Relaxed structures: I4/mmm In(101) on R-3m Ba3P2O8(0001)

3 cells of In(101) on 1 of Ba3P2O8(0001), with [13-1] along [1-210]; the film is strained by −2.7% and −3.3% in the plane and +4.8% along its normal. The learned potential PET-MAD placed the film on the substrate, for up to three pairs of terminations. DFT then relaxed up to 6 Å on each side of the interface, with the rest of the substrate held and the rest of the film rigid, and the same atoms of each slab alone.

The interface (Ba9In15O24P6), relaxed in r2SCAN+rVV10:
54
Lattice="5.575 0 0 -2.7875 4.8281 0 0 0 48" pbc="T T F"
Ba -2.787 4.827 7.359
O 2.78 0.162 7.785
O 1.535 2.341 7.792
O 4.044 2.331 7.793
P 2.786 1.609 8.328
Ba 0.001 3.222 9.829
O 2.785 1.602 9.871
O -2.787 4.827 9.883
P 0 0 11.423
O 0 1.455 11.945
O -1.528 4.101 11.945
O 1.528 4.101 11.945
Ba 2.787 1.609 12.485
Ba 0 3.219 14.211
O 1.26 0.727 14.751
O 4.315 0.727 14.751
O 2.788 3.373 14.751
P 0 0 15.281
O 0 0 16.816
Ba 2.787 1.609 16.832
O 0 3.219 16.848
P 0 3.219 18.382
O -1.26 2.491 18.912
O 1.26 2.491 18.912
O 0 4.673 18.912
Ba 0 0 19.453
Ba 2.787 1.609 21.178
O -0.002 1.762 21.687
O 1.262 3.951 21.688
O -1.266 3.951 21.756
P 0.011 3.214 22.227
Ba 5.511 0.042 23.841
O 2.92 1.537 23.837
O 0.074 3.178 23.764
P 2.782 1.619 25.371
O 1.501 0.905 25.847
O 2.758 3.085 25.845
O 4.005 0.914 26.039
Ba -0.016 3.236 26.298
In 3.95 0.947 28.966
In -1.641 4.16 29.617
In 1.181 2.526 29.73
In 0.204 0.86 32.35
In 3.038 2.466 32.346
In 0.231 4.121 32.339
In 2.107 0.952 35.148
In -0.68 2.561 35.148
In 2.107 4.171 35.148
In 3.978 0.927 37.938
In 1.19 2.537 37.938
In -1.597 4.146 37.938
In 0.273 0.92 40.725
In 3.061 2.529 40.725
In 0.273 4.139 40.725

The strained slab of I4/mmm In(101) alone (In15), relaxed in r2SCAN+rVV10:
15
Lattice="5.575 0 0 -2.7875 4.8281 0 0 0 25.6" pbc="T T F"
In 3.978 0.954 7.168
In 1.191 2.563 7.171
In -1.597 4.173 7.171
In 0.254 0.927 9.985
In 3.041 2.536 9.984
In 0.254 4.146 9.984
In 2.13 1.008 12.797
In -0.658 2.618 12.797
In 2.13 4.227 12.797
In 4 0.983 15.586
In 1.213 2.593 15.586
In -1.575 4.202 15.586
In 0.296 0.976 18.373
In 3.084 2.585 18.373
In 0.296 4.195 18.373
